Relaxed structures from a DFT study of these cases:
- dicarbonyl(cyclopentadienyl)(ethyl)ruthenium adsorbed on hydroxylated monoclinic ZrO2(-111), with 4.5 bridging OH per nm²
- the reaction O-H* + RuCpEt(CO)2 → O-RuEt(CO)2* + CpH (RuCpEt(CO)2 = dicarbonyl(cyclopentadienyl)(ethyl)ruthenium) on hydroxylated monoclinic ZrO2(-111), with 4.5 bridging OH per nm²
- the reaction O-H* + RuCpEt(CO)2 → O-Ru(C5H5)(CO)2* + C2H6 (RuCpEt(CO)2 = dicarbonyl(cyclopentadienyl)(ethyl)ruthenium) on hydroxylated monoclinic ZrO2(-111), with 4.5 bridging OH per nm²
- the reaction RuCpEt(CO)2 → Ru(C5H5)Et(CO)* + CO (RuCpEt(CO)2 = dicarbonyl(cyclopentadienyl)(ethyl)ruthenium) on hydroxylated monoclinic ZrO2(-111), with 4.5 bridging OH per nm²
- the reaction RuCpEt(CO)2 → Ru(C5H5)(CO)2* + Et* (RuCpEt(CO)2 = dicarbonyl(cyclopentadienyl)(ethyl)ruthenium) on hydroxylated monoclinic ZrO2(-111), with 4.5 bridging OH per nm²

They can include metastable forms and reference structures, such as a clean host or a free molecule. Learned potentials proposed many of the starting structures, and made any amorphous part.

A slab (C4H16O80RuZr36), relaxed in r2SCAN+rVV10 with the first 45 atoms held:
137
Lattice="11.9703 0 0 -4.9808 11.1149 0 0 0 32.5" pbc="T T F"
H 0.136 2.003 6.001
H 6.455 5.707 6.001
H 0.808 9.414 6
H 7.439 2.711 6.131
H 1.79 6.416 6.131
H -3.862 10.115 6.135
O -0.314 2.757 6.399
O 6.005 6.461 6.4
O 0.357 10.167 6.4
O 7.946 3.331 6.665
O 2.297 7.037 6.664
O -3.355 10.739 6.665
O 10.665 0.424 7.316
O 5.014 4.129 7.315
O -0.636 7.834 7.316
O 4.149 0.677 7.63
O 8.146 0.699 7.563
Zr 9.684 2.355 7.648
O -1.501 4.382 7.631
O 2.496 4.404 7.561
Zr 4.033 6.059 7.648
O -3.155 8.109 7.562
O 4.819 8.087 7.63
Zr -1.617 9.764 7.648
Zr 3.741 2.632 8.046
Zr -1.91 6.337 8.046
Zr 4.411 10.042 8.046
Zr 6.226 0.108 8.101
Zr 0.575 3.813 8.1
Zr 6.894 7.518 8.101
O 1.751 2.014 8.175
O 8.07 5.719 8.178
O 2.42 9.424 8.178
Zr 0.501 0.4 8.405
Zr 6.821 4.106 8.405
Zr 1.17 7.811 8.405
O 5.89 2.14 8.743
O 0.24 5.845 8.743
O 6.559 9.55 8.743
O -0.659 2.231 9.026
O 5.661 5.936 9.027
O 0.01 9.641 9.027
O 8.57 3.07 9.241
O 2.919 6.775 9.241
O -2.731 10.48 9.241
O 3.787 2.991 9.999
O -1.846 6.722 9.99
O 4.459 10.422 9.978
O 6.674 0.202 10.308
O 1.039 3.889 10.334
O 7.35 7.592 10.306
O 0.25 0.323 10.541
O 6.562 4.018 10.545
O 0.911 7.719 10.543
Zr 5.553 2.03 10.848
Zr 6.23 9.44 10.842
Zr -0.091 5.737 10.859
O -1.398 4.176 11.029
O 4.921 7.875 11.046
O 4.243 0.46 11.052
Zr 0.399 9.741 11.139
Zr -0.28 2.335 11.177
Zr 6.041 6.035 11.167
Zr 8.619 3.567 11.258
Zr 2.973 7.249 11.253
Zr -2.688 10.947 11.289
O 9.732 1.751 11.394
O 4.077 5.417 11.395
O -1.542 9.136 11.441
Zr 8.427 0.179 11.569
Zr 2.773 3.85 11.611
Zr -2.875 7.571 11.576
O 1.777 1.841 11.933
O 8.11 5.59 11.884
O 2.463 9.282 11.854
O 7.299 2.004 12.114
O 1.651 5.692 12.124
O -4.004 9.394 12.07
O 5.232 10.4 12.395
O 4.55 2.893 12.464
O -1.097 6.61 12.463
O -0.24 2.787 13.212
O 6.065 6.409 13.184
O 0.484 10.26 13.161
O 8.976 3.671 13.396
O 3.342 7.359 13.388
O -2.377 11.007 13.504
O 8.099 0.041 13.668
O 2.425 3.732 13.718
O -3.17 7.47 13.681
Zr 7.822 5.485 14.034
Zr 2.243 9.173 14.002
Zr 1.498 1.744 14.075
O 0.918 7.612 14.226
Zr 7.794 2.096 14.324
Zr 2.092 5.786 14.328
Zr 4.587 3.25 14.409
O 6.592 3.878 14.36
Zr -1.063 7.027 14.408
O 6.331 8.814 14.411
Zr -3.634 9.399 14.402
Zr 5.24 10.657 14.352
O 0.275 0.129 14.526
Zr -0.55 10.971 14.706
O 5.858 1.481 14.831
O 9.826 1.531 14.765
Zr -1.357 3.565 14.795
O 4.166 5.198 14.812
Zr 4.96 7.239 14.764
O 0.17 5.243 14.869
O -1.489 9.055 14.981
O 3.317 1.699 15.123
O -2.323 5.493 15.102
O 3.975 9.193 15.156
O 6.749 6.408 15.737
O 1.152 9.947 15.698
O 0.374 2.627 15.778
O 8.707 3.157 16.04
O 2.963 6.85 16.014
H 7.26 7.153 16.115
H 0.884 3.239 16.317
H 1.626 10.51 16.317
H 8.258 3.91 16.442
H 2.513 7.605 16.411
O -3.894 8.876 16.382
H -2.233 7.046 17.142
H 0.027 8.218 17.06
O 4.254 0.022 17.33
C -1.588 10.418 17.667
H 0.128 6.66 17.898
C -0.31 7.665 17.942
Ru -2.951 9.325 17.941
C -1.816 7.572 18.008
H 0.105 8.163 18.821
H -2.148 7.053 18.912
C -2.685 9.613 19.773
O -2.576 9.775 20.908

A slab (C4H16O80RuZr36), relaxed in r2SCAN+rVV10 with the first 45 atoms held:
137
Lattice="11.9703 0 0 -4.9808 11.1149 0 0 0 32.5" pbc="T T F"
H 0.136 2.003 6.001
H 6.455 5.707 6.001
H 0.808 9.414 6
H 7.439 2.71 6.131
H 1.79 6.416 6.131
H -3.862 10.115 6.135
O -0.314 2.757 6.399
O 6.005 6.461 6.4
O 0.357 10.167 6.4
O 7.946 3.331 6.665
O 2.297 7.037 6.664
O -3.355 10.739 6.665
O 10.665 0.424 7.316
O 5.014 4.129 7.315
O -0.636 7.834 7.316
O 4.15 0.677 7.63
O 8.146 0.699 7.563
Zr 9.684 2.355 7.648
O -1.501 4.382 7.631
O 2.496 4.404 7.561
Zr 4.033 6.059 7.648
O -3.154 8.109 7.562
O 4.819 8.087 7.63
Zr -1.617 9.764 7.648
Zr 3.741 2.632 8.046
Zr -1.91 6.337 8.046
Zr 4.411 10.042 8.046
Zr 6.226 0.108 8.101
Zr 0.575 3.813 8.1
Zr 6.894 7.518 8.101
O 1.75 2.014 8.175
O 8.07 5.719 8.178
O 2.42 9.424 8.178
Zr 0.501 0.4 8.405
Zr 6.821 4.106 8.405
Zr 1.17 7.811 8.405
O 5.89 2.14 8.743
O 0.24 5.845 8.743
O 6.559 9.55 8.743
O -0.659 2.231 9.026
O 5.661 5.936 9.027
O 0.01 9.641 9.027
O 8.57 3.07 9.241
O 2.919 6.775 9.241
O -2.731 10.48 9.241
O 3.788 2.989 10.001
O -1.843 6.72 9.991
O 4.456 10.427 9.974
O 6.672 0.204 10.308
O 1.041 3.885 10.338
O 7.346 7.583 10.301
O 0.249 0.327 10.54
O 6.563 4.022 10.546
O 0.912 7.717 10.542
Zr 5.553 2.031 10.848
Zr 6.226 9.44 10.837
Zr -0.088 5.735 10.861
O -1.396 4.176 11.027
O 4.919 7.874 11.045
O 4.245 0.459 11.063
Zr 0.4 9.738 11.138
Zr -0.279 2.333 11.181
Zr 6.042 6.037 11.169
Zr 8.62 3.573 11.259
Zr 2.973 7.249 11.253
Zr -2.688 10.941 11.29
O 9.732 1.756 11.397
O 4.077 5.416 11.396
O -1.539 9.133 11.44
Zr 8.425 0.184 11.564
Zr 2.775 3.847 11.613
Zr -2.873 7.571 11.573
O 1.782 1.831 11.943
O 8.112 5.597 11.891
O 2.457 9.285 11.857
O -4.004 9.39 12.031
O 7.297 2.011 12.113
O 1.655 5.689 12.126
O 5.217 10.4 12.386
O 4.553 2.893 12.468
O -1.086 6.605 12.466
O -0.235 2.794 13.214
O 6.069 6.412 13.189
O 0.46 10.229 13.172
O 8.974 3.68 13.398
O 3.341 7.361 13.387
O -2.361 10.981 13.528
O 8.086 0.047 13.663
O 2.431 3.728 13.721
O -3.13 7.489 13.681
Zr 7.82 5.499 14.042
Zr 2.236 9.175 14.004
Zr 1.498 1.739 14.082
O 0.922 7.608 14.232
Zr 7.796 2.109 14.322
Zr 2.101 5.786 14.323
Zr 5.215 10.669 14.343
Zr 4.584 3.257 14.412
O 6.593 3.89 14.373
Zr -1.053 6.999 14.417
O 6.299 8.824 14.379
Zr -3.692 9.402 14.399
O 0.242 0.151 14.465
Zr -0.538 10.998 14.711
O 5.848 1.491 14.819
O 9.814 1.54 14.75
Zr -1.356 3.565 14.796
O 0.165 5.239 14.839
O 4.171 5.203 14.801
Zr 4.956 7.247 14.774
O -2.32 5.492 15.111
O 3.317 1.7 15.154
O -1.445 9.051 15.151
O 3.961 9.198 15.161
O 6.764 6.45 15.734
O 1.163 9.99 15.695
O 0.37 2.617 15.769
O 8.711 3.158 16.039
O 2.987 6.848 16.011
H 7.276 7.182 16.139
O -3.786 8.95 16.306
H 0.872 3.126 16.412
H 2.558 7.602 16.431
H 1.654 10.489 16.355
H 8.268 3.904 16.459
H 0.359 7.659 16.656
Ru -2.106 9.544 17.161
H -2.093 7.041 17.361
C 0.035 7.398 17.667
H 0.234 6.33 17.819
C -0.592 10.376 17.85
C -1.421 7.712 17.911
H 0.682 7.957 18.346
O 0.29 10.953 18.333
C -2.908 10.017 18.751
H -1.669 7.645 18.969
O -3.401 10.316 19.744

A slab (C8H22O79RuZr36), relaxed in r2SCAN+rVV10 with the first 45 atoms held:
146
Lattice="11.9703 0 0 -4.9808 11.1149 0 0 0 32.5" pbc="T T F"
H 0.136 2.003 6.001
H 6.455 5.707 6.001
H 0.808 9.414 6
H 7.439 2.71 6.131
H 1.79 6.416 6.131
H -3.862 10.115 6.135
O -0.314 2.757 6.399
O 6.005 6.461 6.4
O 0.357 10.167 6.4
O 7.946 3.331 6.665
O 2.297 7.037 6.664
O -3.355 10.739 6.665
O 10.665 0.424 7.316
O 5.014 4.129 7.315
O -0.636 7.834 7.316
O 4.15 0.677 7.63
O 8.146 0.699 7.563
Zr 9.684 2.355 7.648
O -1.501 4.382 7.631
O 2.496 4.404 7.561
Zr 4.033 6.059 7.648
O -3.154 8.109 7.562
O 4.819 8.087 7.63
Zr -1.617 9.764 7.648
Zr 3.741 2.632 8.046
Zr -1.91 6.337 8.046
Zr 4.411 10.042 8.046
Zr 6.226 0.108 8.101
Zr 0.575 3.813 8.1
Zr 6.894 7.518 8.101
O 1.75 2.014 8.175
O 8.07 5.719 8.178
O 2.42 9.424 8.178
Zr 0.501 0.4 8.405
Zr 6.821 4.106 8.405
Zr 1.17 7.811 8.405
O 5.89 2.14 8.743
O 0.24 5.845 8.743
O 6.559 9.55 8.743
O -0.659 2.231 9.026
O 5.661 5.936 9.027
O 0.01 9.641 9.027
O 8.57 3.07 9.241
O 2.919 6.775 9.241
O -2.731 10.48 9.24
O 3.801 3.015 9.982
O -1.854 6.719 9.986
O 4.47 10.427 9.996
O 6.692 0.195 10.321
O 1.032 3.901 10.311
O 7.351 7.608 10.32
O 0.238 0.314 10.546
O 6.564 4.019 10.546
O 0.911 7.726 10.545
Zr 5.564 2.027 10.838
Zr -0.089 5.737 10.841
Zr 6.222 9.449 10.865
O 4.248 0.463 11.006
O -1.406 4.169 11.009
O 4.913 7.876 11.011
Zr -0.282 2.34 11.166
Zr 6.038 6.047 11.169
Zr 0.39 9.751 11.17
Zr 8.623 3.56 11.264
Zr 2.969 7.264 11.259
Zr -2.68 10.962 11.255
O 9.745 1.732 11.435
O 4.093 5.433 11.418
O -1.557 9.133 11.415
Zr 8.441 0.148 11.601
Zr 2.775 3.867 11.571
Zr -2.879 7.57 11.581
O 1.783 1.875 11.861
O 8.096 5.581 11.881
O 2.449 9.286 11.886
O 7.305 1.993 12.109
O 1.653 5.699 12.102
O -3.996 9.404 12.11
O 4.539 2.883 12.426
O -1.119 6.58 12.435
O 5.208 10.292 12.482
O -0.204 2.866 13.189
O 6.094 6.545 13.195
O 0.44 10.239 13.194
O 8.977 3.685 13.425
O 3.349 7.362 13.391
O -2.298 11.066 13.387
O 8.09 0.046 13.71
O 2.458 3.754 13.673
O -3.209 7.454 13.688
Zr 1.551 1.767 13.999
Zr 7.85 5.49 14.022
Zr 2.195 9.185 14.026
O 0.254 0.185 14.215
O 0.933 7.581 14.22
Zr 7.732 2.081 14.282
O 6.571 3.894 14.254
Zr 2.125 5.792 14.312
Zr -3.553 9.496 14.322
Zr 4.586 3.261 14.364
Zr -1.052 6.972 14.369
Zr 5.264 10.7 14.46
O 5.809 1.483 14.811
O 9.78 1.609 14.754
Zr -1.3 3.556 14.782
O 4.186 5.225 14.804
Zr 4.969 7.251 14.782
O -1.477 8.918 14.803
Zr -0.682 10.947 14.781
O 0.208 5.205 14.857
O 6.51 8.899 14.864
O 3.322 1.762 15.116
O -2.317 5.456 15.122
O 3.99 9.163 15.111
O 0.479 2.535 15.703
O 1.036 9.932 15.747
O 6.717 6.268 15.776
O 2.977 6.847 16.026
O -2.683 10.553 16.018
O 8.288 3.084 16.175
H 0.98 3.095 16.301
H 7.215 6.943 16.251
H 1.822 0.18 16.408
H 7.649 3.759 16.436
H 2.522 7.599 16.423
H 1.544 10.474 16.361
O 10.564 0.124 16.932
H 7.06 0.98 16.973
H -0.247 4.969 17.062
C 10.193 1.184 17.295
Ru 9.631 2.803 17.836
C -0.84 4.543 17.859
H 9.329 5.858 17.872
C 7.296 0.72 18.01
H 2.997 10.979 18.016
C -2.075 5.075 18.354
H 6.357 0.4 18.48
C 7.891 1.926 18.708
H 7.152 2.737 18.722
H 0.413 2.866 18.665
C -0.478 3.473 18.733
C 9.521 4.38 19.515
H 8.132 1.683 19.745
C -1.48 3.351 19.753
H 8.62 4.542 20.087
H 10.512 2.672 20.591

A slab (C8H22O79RuZr36), relaxed in r2SCAN+rVV10 with the first 45 atoms held:
146
Lattice="11.9703 0 0 -4.9808 11.1149 0 0 0 32.5" pbc="T T F"
H 0.136 2.003 6.001
H 6.455 5.707 6.001
H 0.808 9.414 6
H 7.439 2.71 6.131
H 1.79 6.416 6.131
H -3.862 10.115 6.135
O -0.314 2.757 6.399
O 6.005 6.461 6.4
O 0.357 10.167 6.4
O 7.946 3.331 6.665
O 2.297 7.037 6.664
O -3.355 10.739 6.665
O 10.665 0.424 7.316
O 5.014 4.129 7.315
O -0.636 7.834 7.316
O 4.15 0.677 7.63
O 8.146 0.699 7.563
Zr 9.684 2.355 7.648
O -1.501 4.382 7.631
O 2.496 4.404 7.561
Zr 4.033 6.059 7.648
O -3.154 8.109 7.562
O 4.819 8.087 7.63
Zr -1.617 9.764 7.648
Zr 3.741 2.632 8.046
Zr -1.91 6.337 8.046
Zr 4.411 10.042 8.046
Zr 6.226 0.108 8.101
Zr 0.575 3.813 8.1
Zr 6.894 7.518 8.101
O 1.75 2.014 8.175
O 8.07 5.719 8.178
O 2.42 9.424 8.178
Zr 0.501 0.4 8.405
Zr 6.821 4.106 8.405
Zr 1.17 7.811 8.405
O 5.89 2.14 8.743
O 0.24 5.845 8.743
O 6.559 9.55 8.743
O -0.659 2.231 9.026
O 5.661 5.936 9.027
O 0.01 9.641 9.027
O 8.57 3.07 9.241
O 2.919 6.775 9.241
O -2.731 10.48 9.24
O 3.8 3.013 9.984
O -1.855 6.72 9.985
O 4.47 10.426 9.997
O 6.692 0.194 10.322
O 1.032 3.9 10.309
O 7.351 7.61 10.321
O 0.239 0.314 10.546
O 6.564 4.018 10.546
O 0.911 7.725 10.546
Zr 5.564 2.027 10.84
Zr -0.088 5.736 10.841
Zr 6.222 9.448 10.865
O 4.248 0.463 11.01
O -1.408 4.17 11.006
O 4.914 7.876 11.016
Zr -0.28 2.34 11.162
Zr 6.037 6.046 11.17
Zr 0.39 9.75 11.169
Zr 8.622 3.56 11.263
Zr 2.968 7.26 11.261
Zr -2.68 10.964 11.257
O 9.746 1.733 11.436
O 4.093 5.43 11.415
O -1.56 9.135 11.415
Zr 8.441 0.149 11.601
Zr 2.775 3.865 11.575
Zr -2.88 7.571 11.58
O 1.78 1.874 11.867
O 8.095 5.58 11.881
O 2.453 9.283 11.885
O 7.306 1.992 12.109
O 1.652 5.695 12.102
O -3.999 9.407 12.117
O 4.541 2.884 12.429
O -1.122 6.582 12.429
O 5.219 10.301 12.483
O -0.195 2.88 13.179
O 6.091 6.539 13.196
O 0.444 10.234 13.19
O 8.976 3.683 13.426
O 3.343 7.354 13.393
O -2.314 11.07 13.392
O 8.093 0.043 13.709
O 2.459 3.75 13.677
O -3.215 7.452 13.686
Zr 1.552 1.777 14.012
Zr 7.844 5.489 14.025
Zr 2.194 9.178 14.024
O 0.933 7.577 14.236
O 0.263 0.184 14.283
Zr 7.737 2.076 14.286
O 6.572 3.89 14.261
Zr 2.121 5.784 14.323
Zr -3.546 9.495 14.324
Zr 4.586 3.258 14.369
Zr -1.058 6.967 14.362
Zr 5.262 10.692 14.459
O 5.815 1.478 14.812
O 9.785 1.604 14.764
Zr -1.295 3.57 14.76
O 0.188 5.2 14.808
O 4.188 5.221 14.803
Zr 4.966 7.245 14.784
O -1.474 8.917 14.773
Zr -0.675 10.946 14.779
O 6.511 8.893 14.862
O 3.33 1.748 15.11
O -2.328 5.462 15.13
O 3.988 9.158 15.108
O 0.463 2.583 15.699
O 1.04 9.933 15.747
O 6.711 6.267 15.779
O 2.981 6.844 16.028
O -2.623 10.533 16.036
O 8.273 3.064 16.189
H 7.209 6.943 16.252
H 1.936 0.178 16.45
H 0.184 1.948 16.365
H 2.526 7.595 16.425
H 1.546 10.477 16.361
H 7.628 3.733 16.451
O 10.504 0.067 16.967
H 6.946 1.028 17.019
H -0.251 4.879 17.036
C 10.124 1.127 17.337
C -0.851 4.487 17.844
Ru 9.604 2.762 17.854
H 9.323 5.811 17.854
H 2.875 11.006 18.048
C 7.196 0.764 18.051
C -2.077 5.035 18.343
H 6.259 0.468 18.539
C 7.836 1.952 18.739
H 0.411 2.835 18.664
C -0.489 3.428 18.73
H 7.126 2.788 18.753
C 9.525 4.359 19.517
H 8.077 1.708 19.776
C -1.483 3.325 19.76
H 8.629 4.533 20.093
H 10.51 2.658 20.607

A slab (C7H16O80RuZr36), relaxed in r2SCAN+rVV10 with the first 45 atoms held:
140
Lattice="11.9703 0 0 -4.9808 11.1149 0 0 0 32.5" pbc="T T F"
H 0.136 2.003 6.001
H 6.455 5.707 6.001
H 0.808 9.414 6
H 7.439 2.71 6.131
H 1.79 6.416 6.131
H -3.862 10.115 6.135
O -0.314 2.757 6.399
O 6.005 6.461 6.4
O 0.357 10.167 6.4
O 7.946 3.331 6.665
O 2.297 7.037 6.664
O -3.355 10.739 6.665
O 10.665 0.424 7.316
O 5.014 4.129 7.315
O -0.636 7.834 7.316
O 4.15 0.677 7.63
O 8.146 0.699 7.563
Zr 9.684 2.355 7.648
O -1.501 4.382 7.631
O 2.496 4.404 7.561
Zr 4.033 6.059 7.648
O -3.154 8.109 7.562
O 4.819 8.087 7.63
Zr -1.617 9.764 7.648
Zr 3.741 2.632 8.046
Zr -1.91 6.337 8.046
Zr 4.411 10.042 8.046
Zr 6.226 0.108 8.101
Zr 0.575 3.813 8.1
Zr 6.894 7.518 8.101
O 1.75 2.014 8.175
O 8.07 5.719 8.178
O 2.42 9.424 8.178
Zr 0.501 0.4 8.405
Zr 6.821 4.106 8.405
Zr 1.17 7.811 8.405
O 5.89 2.14 8.743
O 0.24 5.845 8.743
O 6.559 9.55 8.743
O -0.659 2.231 9.026
O 5.661 5.936 9.027
O 0.01 9.641 9.027
O 8.57 3.07 9.241
O 2.919 6.775 9.241
O -2.731 10.48 9.24
O 3.796 3.017 9.988
O -1.853 6.718 9.986
O 4.47 10.425 9.989
O 6.685 0.198 10.315
O 1.036 3.899 10.318
O 7.353 7.606 10.317
O 0.244 0.316 10.547
O 6.561 4.021 10.545
O 0.91 7.723 10.546
Zr 5.56 2.031 10.844
Zr -0.087 5.733 10.841
Zr 6.232 9.442 10.846
O 4.244 0.465 11.007
O -1.403 4.167 11.008
O 4.914 7.875 11.011
Zr -0.283 2.339 11.172
Zr 6.034 6.045 11.168
Zr 0.39 9.749 11.163
Zr 8.62 3.557 11.259
Zr 2.967 7.269 11.269
Zr -2.679 10.965 11.267
O 9.745 1.727 11.424
O 4.09 5.434 11.425
O -1.558 9.133 11.422
Zr 8.425 0.157 11.584
Zr 2.775 3.865 11.586
Zr -2.879 7.57 11.58
O 1.78 1.872 11.893
O 8.095 5.581 11.883
O 2.444 9.291 11.881
O 7.303 1.997 12.105
O 1.649 5.698 12.116
O -3.999 9.404 12.113
O 4.536 2.887 12.439
O -1.114 6.579 12.434
O 5.216 10.291 12.446
O -0.22 2.847 13.199
O 6.095 6.548 13.194
O 0.435 10.255 13.178
O 8.996 3.662 13.396
O 3.342 7.366 13.402
O -2.301 11.058 13.41
O 8.109 0.059 13.683
O 2.447 3.757 13.696
O -3.2 7.462 13.686
Zr 1.539 1.776 14.029
Zr 7.847 5.487 14.021
Zr 2.175 9.222 14.048
O 0.272 0.183 14.265
Zr 7.764 2.089 14.316
O 6.586 3.898 14.25
Zr 2.118 5.795 14.325
O 0.935 7.575 14.253
Zr -3.529 9.496 14.333
Zr 4.596 3.266 14.379
Zr -1.052 6.96 14.368
Zr 5.272 10.675 14.385
O 5.836 1.517 14.819
O 9.846 1.524 14.798
Zr -1.349 3.531 14.786
O 4.182 5.229 14.817
Zr 4.97 7.25 14.778
Zr -0.64 10.947 14.798
O 0.2 5.205 14.906
O -1.474 8.903 14.863
O 6.519 8.906 14.877
O 3.329 1.764 15.13
O -2.324 5.463 15.118
O 3.998 9.172 15.118
O 1.07 10.015 15.644
O 0.4 2.565 15.772
O 6.718 6.278 15.767
O 8.618 3.126 16.04
O 3.001 6.869 16.056
O -2.686 10.547 16.07
H 0.912 3.231 16.245
H 7.228 6.943 16.242
H 1.824 0.199 16.418
H 8.15 3.877 16.421
H 2.596 7.686 16.367
H 0.319 7.523 17.064
C 3.006 10.787 17.597
C 5.725 1.019 17.666
H -1.597 9.328 17.7
Ru 1.19 10.321 17.658
O 4.12 11.05 17.657
O 5.44 2.118 17.843
C 0.337 8.202 17.904
C -0.666 9.166 18.229
H 2.328 7.754 18.776
C 1.423 8.343 18.791
C -0.18 9.903 19.354
C 1.115 9.418 19.693
H -0.703 10.705 19.852
H 1.73 9.759 20.51

A slab (C9H22O80RuZr36), relaxed in r2SCAN+rVV10 with the first 45 atoms held:
148
Lattice="11.9703 0 0 -4.9808 11.1149 0 0 0 32.5" pbc="T T F"
H 0.136 2.003 6.001
H 6.455 5.707 6.001
H 0.808 9.414 6
H 7.439 2.71 6.131
H 1.79 6.416 6.131
H -3.862 10.115 6.135
O -0.314 2.757 6.399
O 6.005 6.461 6.4
O 0.357 10.167 6.4
O 7.946 3.331 6.665
O 2.297 7.037 6.664
O -3.355 10.739 6.665
O 10.665 0.424 7.316
O 5.014 4.129 7.315
O -0.636 7.834 7.316
O 4.15 0.677 7.63
O 8.146 0.699 7.563
Zr 9.684 2.355 7.648
O -1.501 4.382 7.631
O 2.496 4.404 7.561
Zr 4.033 6.059 7.648
O -3.154 8.109 7.562
O 4.819 8.087 7.63
Zr -1.617 9.764 7.648
Zr 3.741 2.632 8.046
Zr -1.91 6.337 8.046
Zr 4.411 10.042 8.046
Zr 6.226 0.108 8.101
Zr 0.575 3.813 8.1
Zr 6.894 7.518 8.101
O 1.75 2.014 8.175
O 8.07 5.719 8.178
O 2.42 9.424 8.178
Zr 0.501 0.4 8.405
Zr 6.821 4.106 8.405
Zr 1.17 7.811 8.405
O 5.89 2.14 8.743
O 0.24 5.845 8.743
O 6.559 9.55 8.743
O -0.659 2.231 9.026
O 5.661 5.936 9.027
O 0.01 9.641 9.027
O 8.57 3.07 9.241
O 2.919 6.775 9.241
O -2.731 10.48 9.24
O 3.787 3.027 9.987
O -1.85 6.71 9.995
O 4.48 10.443 9.986
O 6.678 0.195 10.316
O 1.043 3.903 10.323
O 7.36 7.603 10.318
O 0.243 0.313 10.541
O 6.568 4.031 10.544
O 0.913 7.719 10.55
Zr -0.077 5.728 10.849
Zr 5.525 2.053 10.88
Zr 6.23 9.44 10.857
O 4.238 0.453 11.018
O -1.405 4.171 11.009
O 4.911 7.888 10.993
Zr -0.262 2.337 11.122
Zr 6.041 6.049 11.169
Zr 0.392 9.752 11.16
Zr 8.619 3.561 11.26
Zr 2.971 7.269 11.254
Zr -2.679 10.949 11.258
O 9.759 1.739 11.446
O 4.096 5.454 11.423
O -1.561 9.12 11.414
Zr 8.426 0.166 11.561
Zr 2.827 3.851 11.636
Zr -2.875 7.558 11.593
O 1.785 1.863 11.882
O 8.1 5.574 11.898
O 2.451 9.306 11.869
O 7.305 1.999 12.08
O 1.665 5.698 12.135
O -4.005 9.392 12.116
O 4.525 2.888 12.457
O -1.11 6.562 12.464
O 5.212 10.308 12.461
O -0.178 2.896 13.134
O 6.122 6.607 13.17
O 0.438 10.205 13.186
O 8.954 3.662 13.442
O 3.332 7.43 13.384
O -2.329 11.034 13.393
O 8.118 0.079 13.678
O -3.202 7.448 13.715
O 2.434 3.745 13.764
Zr 1.567 1.756 14.01
Zr 7.815 5.494 14.036
Zr 2.181 9.205 14.015
O 0.236 0.216 14.261
Zr 7.684 2.066 14.271
O 6.561 3.891 14.257
Zr 2.137 5.825 14.313
O 0.928 7.598 14.277
Zr -3.559 9.486 14.34
Zr -1.065 6.966 14.4
Zr 5.249 10.734 14.401
Zr 4.558 3.296 14.593
Zr -1.239 3.576 14.641
O 5.779 1.42 14.699
O 4.173 5.32 14.687
Zr 4.971 7.322 14.751
O -1.468 8.911 14.814
O 6.473 8.936 14.812
Zr -0.687 10.944 14.767
O 9.756 1.672 14.917
O 0.2 5.209 14.897
O 3.284 1.69 15.12
O -2.337 5.402 15.139
O 3.978 9.243 15.121
O 0.398 2.574 15.744
O 6.615 6.244 15.769
O 1.063 9.995 15.771
O 3.027 6.902 16.023
O -2.715 10.51 16.04
H 6.202 5.442 16.128
H 0.951 3.234 16.181
H 1.574 10.66 16.245
H 1.8 0.147 16.424
O 7.752 2.617 16.386
H 2.577 7.652 16.429
H 6.848 2.891 16.621
C 4.853 3.443 16.986
O 10.564 0.169 17.202
H 3.043 4.662 17.155
H 2.768 2.906 17.281
H -0.944 4.592 17.304
H 5.187 2.479 17.408
H 5.53 4.202 17.422
H 8.489 5.428 17.422
C 9.928 1.089 17.473
C 3.448 3.722 17.549
Ru 8.902 2.516 18.115
C -1.663 4.323 18.065
C 8.984 4.828 18.175
H 3.415 3.811 18.643
C 7.735 1.295 18.901
C -1.418 3.5 19.215
H -0.497 2.985 19.438
C 8.404 4.342 19.37
O 7.046 0.562 19.451
H 7.408 4.557 19.724
C 9.382 3.513 20.022
H 9.259 3.01 20.969
